Relaxed structures from a DFT study of Zr(NMe2)4 adsorbed on bare NiSi(010), in the setting Pnma, whose b is the shortest axis

They can include metastable forms and reference structures, such as a clean host or a free molecule. Learned potentials proposed many of the starting structures, and made any amorphous part.

A slab (C8H24N4Ni80Si80Zr), relaxed in vdW-DF2 with the first 64 atoms held:
197
Lattice="15.6532 0 0 -1.345 15.5953 0 0 0 32.2276" pbc="T T F"
Si 0.997 0.367 5.198
Si 8.824 0.367 5.198
Si 4.193 1.025 5.198
Si 12.02 1.025 5.198
Ni 6.532 1.247 5.198
Ni 14.358 1.247 5.198
Ni 1.017 2.715 5.198
Ni 8.843 2.715 5.198
Si 4.574 4.266 5.198
Si 12.401 4.266 5.198
Si -0.056 4.923 5.198
Si 7.77 4.923 5.198
Ni 2.282 5.145 5.198
Ni 10.109 5.145 5.198
Ni 4.594 6.615 5.198
Ni 12.42 6.615 5.198
Si 0.324 8.164 5.198
Si 8.151 8.164 5.198
Si 3.52 8.823 5.198
Si 11.347 8.823 5.198
Ni 5.859 9.043 5.198
Ni 13.686 9.043 5.198
Ni 0.344 10.514 5.198
Ni 8.17 10.514 5.198
Si 3.902 12.063 5.198
Si 11.729 12.063 5.198
Si -0.729 12.722 5.198
Si 7.097 12.722 5.198
Ni 1.609 12.943 5.198
Ni 9.436 12.943 5.198
Ni 3.921 14.412 5.198
Ni 11.748 14.412 5.198
Ni 2.56 1.183 6.938
Ni 10.387 1.183 6.938
Ni 4.872 2.652 6.938
Ni 12.699 2.652 6.938
Si 7.211 2.873 6.938
Si 15.037 2.873 6.938
Si 2.58 3.533 6.938
Si 10.406 3.533 6.938
Ni 6.138 5.082 6.938
Ni 13.964 5.082 6.938
Ni 0.623 6.552 6.938
Ni 8.449 6.552 6.938
Si 2.961 6.773 6.938
Si 10.788 6.773 6.938
Si 6.157 7.431 6.938
Si 13.984 7.431 6.938
Ni 1.888 8.981 6.938
Ni 9.714 8.981 6.938
Ni 4.2 10.45 6.938
Ni 12.026 10.45 6.938
Si 6.538 10.672 6.938
Si 14.365 10.672 6.938
Si 1.908 11.33 6.938
Si 9.734 11.33 6.938
Ni 5.465 12.88 6.938
Ni 13.291 12.88 6.938
Ni -0.05 14.349 6.938
Ni 7.776 14.349 6.938
Si 2.288 14.57 6.938
Si 10.115 14.57 6.938
Si 5.484 15.229 6.938
Si 13.311 15.229 6.938
Si 1.032 0.426 8.642
Si 8.826 0.422 8.617
Si 12.081 1.017 8.611
Si 12.407 4.319 8.629
Si -0.006 4.943 8.639
Si 0.326 8.215 8.636
Si 3.562 8.841 8.642
Si 11.384 8.845 8.645
Si 3.898 12.109 8.635
Si 11.744 12.093 8.646
Si -0.704 12.725 8.638
Si 7.144 12.712 8.625
Ni 1.614 12.921 8.647
Ni 11.738 14.416 8.643
Si 4.201 1.046 8.681
Ni 6.533 1.225 8.682
Ni 14.391 1.221 8.655
Ni 1.002 2.741 8.676
Ni 8.807 2.754 8.685
Si 4.601 4.295 8.675
Si 7.784 4.972 8.689
Ni 2.313 5.114 8.681
Ni 10.113 5.133 8.673
Ni 4.571 6.626 8.667
Ni 12.39 6.645 8.653
Si 8.162 8.172 8.683
Ni 5.882 9.014 8.667
Ni 13.7 9.028 8.66
Ni 0.312 10.537 8.665
Ni 8.148 10.513 8.661
Ni 9.465 12.91 8.652
Ni 3.88 14.436 8.69
Ni 10.469 1.161 10.317
Ni 12.696 2.69 10.331
Si 10.49 3.476 10.331
Ni 14.015 5.087 10.342
Ni -0.083 14.396 10.332
Ni 7.792 14.376 10.297
Si 5.555 15.16 10.339
Ni 4.829 2.69 10.423
Si 7.118 2.929 10.356
Si 14.97 2.91 10.352
Si 2.643 3.49 10.421
Ni 0.593 6.628 10.369
Si 2.898 6.812 10.357
Si 10.726 6.805 10.38
Si 6.155 7.381 10.402
Si 13.994 7.398 10.385
Ni 1.936 8.988 10.362
Ni 9.773 8.981 10.382
Ni 4.171 10.524 10.365
Ni 12.006 10.513 10.398
Si 6.488 10.708 10.369
Si 14.317 10.682 10.405
Si 1.916 11.298 10.382
Si 9.754 11.296 10.387
Ni 5.519 12.86 10.354
Ni 13.348 12.857 10.39
Si 2.208 14.571 10.383
Si 10.091 14.58 10.366
Si 13.292 15.162 10.377
Ni 2.655 1.16 10.537
Ni 6.182 5.067 10.511
Ni 8.401 6.611 10.516
Ni 8.862 2.726 11.761
Ni 0.979 2.771 11.846
Ni 10.17 5.111 11.839
Ni 3.94 14.463 11.816
Si 0.85 0.464 11.948
Si 8.795 0.451 11.932
Ni 6.606 1.258 11.851
Ni 14.352 1.257 11.877
Ni 2.322 5.179 11.87
Ni 12.404 6.629 11.891
Ni 4.542 6.672 11.894
Ni 13.719 9.037 11.927
Ni 5.869 9.076 11.88
Ni 0.346 10.557 11.925
Ni 8.154 10.607 11.908
Ni 1.647 12.945 11.926
Ni 9.462 12.96 11.91
Ni 11.723 14.454 11.936
Si 0.04 4.882 12.023
Si 8.081 8.35 12.044
Si 12.081 0.969 12.071
Si 12.35 4.328 12.059
Si 0.257 8.265 12.07
Si 11.447 8.749 12.075
Si 3.594 8.784 12.061
Si 3.842 12.178 12.069
Si 11.647 12.162 12.08
Si -0.634 12.667 12.082
Si 7.176 12.707 12.073
Si 4.523 4.345 12.202
Si 7.892 4.799 12.18
Si 4.367 0.982 12.254
H 2.535 2.877 13.978
H 5.961 6.39 13.994
N 4.001 1.314 14.098
N 7.423 4.817 14.056
H 5.747 15.371 14.343
H 1.872 1.276 14.368
H 7.588 6.925 14.443
C 2.714 1.956 14.53
Zr 5.858 2.941 14.489
H 9.121 3.616 14.611
H 9.433 5.364 14.629
C 6.855 6.119 14.556
H 3.661 15.079 14.618
H 1.902 15.013 14.776
C 4.13 0.051 14.917
C 8.692 4.587 14.852
H 4.001 5.455 14.95
H 8.616 0.126 15.16
C 7.523 0.174 15.258
N 7.075 1.559 15.494
H 2.764 2.188 15.596
H 6.598 6.025 15.614
H 8.461 4.633 15.918
C 3.938 5.013 15.942
H 4.213 0.312 15.976
N 4.816 3.826 16.066
H 2.888 4.74 16.121
H 5.888 15.121 16.098
C 7.705 2.043 16.748
H 8.799 2.043 16.657
H 4.214 5.778 16.681
H 7.39 3.057 16.996
C 4.666 3.246 17.417
H 5.201 2.303 17.506
H 7.439 1.392 17.593
H 3.606 3.053 17.636
H 5.037 3.935 18.188
